Relaxed surfaces of TaC3Ti2 (P4/nmm)

Miller indices refer to the conventional cell with roughly a = 3.1 Å, c = 13.1 Å. A slab's termination, or an adsorbate's site, needn't be the most stable one. Unless it was free, the lattice is the bulk crystal's, which may come from another functional.

A (110) slab (24 C, 8 Ta and 16 Ti atoms), relaxed in r2SCAN:
48
Lattice="4.3872 0 0 0 13.1108 0 0 0 21.4808" pbc="T T F"
C 2.194 1.123 7.392
C 0 3.31 7.432
C 2.194 5.472 7.45
C 0 7.639 7.45
C 2.194 9.8 7.432
C 0 11.987 7.392
Ta 0 1.15 7.548
Ta 2.194 11.961 7.548
Ti 2.194 3.352 7.551
Ti 0 5.487 7.569
Ti 2.194 7.624 7.569
Ti 0 9.759 7.551
C 0 1.129 9.599
C 2.194 3.323 9.632
C 0 5.477 9.641
C 2.194 7.634 9.641
C 0 9.787 9.632
C 2.194 11.982 9.599
Ta 2.194 1.182 9.685
Ti 0 3.375 9.668
Ti 2.194 5.488 9.668
Ti 0 7.623 9.668
Ti 2.194 9.736 9.668
Ta 0 11.929 9.685
Ta 0 1.182 11.795
C 0 3.323 11.849
Ti 2.194 3.375 11.813
Ti 0 5.488 11.813
C 2.194 5.477 11.84
C 0 7.634 11.84
Ti 2.194 7.623 11.813
Ti 0 9.736 11.813
C 2.194 9.787 11.849
Ta 2.194 11.929 11.795
C 2.194 1.129 11.882
C 0 11.982 11.882
Ta 2.194 1.15 13.932
Ti 0 3.352 13.93
Ti 2.194 5.487 13.912
Ti 0 7.624 13.912
Ti 2.194 9.759 13.93
Ta 0 11.961 13.932
C 2.194 3.31 14.049
C 0 5.472 14.031
C 2.194 7.639 14.031
C 0 9.8 14.049
C 0 1.123 14.089
C 2.194 11.987 14.089

A (110) slab with H added as an adsorbate (48 C, 1 H, 16 Ta and 32 Ti atoms), relaxed in r2SCAN with the first 48 atoms held:
97
Lattice="8.7743 0 0 0 13.1108 0 0 0 21.4808" pbc="T T F"
C 2.194 1.123 6.142
C 6.581 1.123 6.142
C 0 11.987 6.142
C 4.387 11.987 6.142
C 0 3.31 6.182
C 4.387 3.31 6.182
C 2.194 5.472 6.2
C 6.581 5.472 6.2
C 0 7.639 6.2
C 4.387 7.639 6.2
C 2.194 9.8 6.182
C 6.581 9.8 6.182
Ta 0 1.15 6.298
Ta 4.387 1.15 6.298
Ti 2.194 3.352 6.301
Ti 6.581 3.352 6.301
Ti 0 5.487 6.319
Ti 4.387 5.487 6.319
Ti 2.194 7.624 6.319
Ti 6.581 7.624 6.319
Ti 0 9.759 6.301
Ti 4.387 9.759 6.301
Ta 2.194 11.961 6.298
Ta 6.581 11.961 6.298
C 0 1.129 8.349
C 4.387 1.129 8.349
C 2.194 11.982 8.349
C 6.581 11.982 8.349
Ta 2.194 1.182 8.435
Ta 6.581 1.182 8.435
C 2.194 3.323 8.382
C 6.581 3.323 8.382
Ti 0 3.375 8.418
Ti 4.387 3.375 8.418
C 0 5.477 8.391
Ti 2.194 5.488 8.418
C 4.387 5.477 8.391
Ti 6.581 5.488 8.418
Ti 0 7.623 8.418
C 2.194 7.634 8.391
Ti 4.387 7.623 8.418
C 6.581 7.634 8.391
Ti 2.194 9.736 8.418
Ti 6.581 9.736 8.418
C 0 9.787 8.382
C 4.387 9.787 8.382
Ta 0 11.929 8.435
Ta 4.387 11.929 8.435
Ta 4.389 1.177 10.537
Ta 8.773 1.177 10.537
Ti 2.194 3.358 10.548
Ti 6.581 7.625 10.543
Ta 2.194 11.948 10.534
Ta 6.581 11.938 10.535
C 2.194 1.132 10.626
C 6.581 1.132 10.626
C 4.388 3.324 10.592
C 8.773 3.324 10.592
Ti 6.581 3.368 10.551
C 2.194 5.477 10.592
Ti 4.391 5.482 10.554
C 6.581 5.475 10.582
Ti 8.77 5.482 10.554
C 0.001 7.635 10.595
Ti 2.193 7.622 10.562
C 4.386 7.635 10.596
Ti 4.39 9.745 10.554
Ti 8.772 9.745 10.554
C 2.194 9.786 10.605
C 6.581 9.791 10.592
C 4.389 11.983 10.625
C 8.773 11.983 10.625
Ti 2.194 5.44 12.641
Ti 4.434 7.626 12.645
Ti 8.727 7.626 12.644
Ta 2.194 1.146 12.676
Ta 6.581 1.153 12.677
Ti 4.39 3.344 12.67
Ti 8.771 3.344 12.67
Ti 6.581 5.477 12.651
Ti 2.193 9.822 12.663
Ti 6.581 9.776 12.668
Ta 4.392 11.971 12.676
Ta 8.769 11.971 12.676
C 0 1.129 12.84
C 4.387 1.129 12.839
C 2.194 3.315 12.791
C 6.581 3.312 12.792
C 4.396 5.468 12.771
C 8.766 5.468 12.771
C 2.194 7.646 12.841
C 6.581 7.64 12.774
C 4.395 9.811 12.791
C 8.767 9.811 12.791
C 2.193 11.99 12.845
C 6.58 11.991 12.834
H 2.187 7.436 13.942
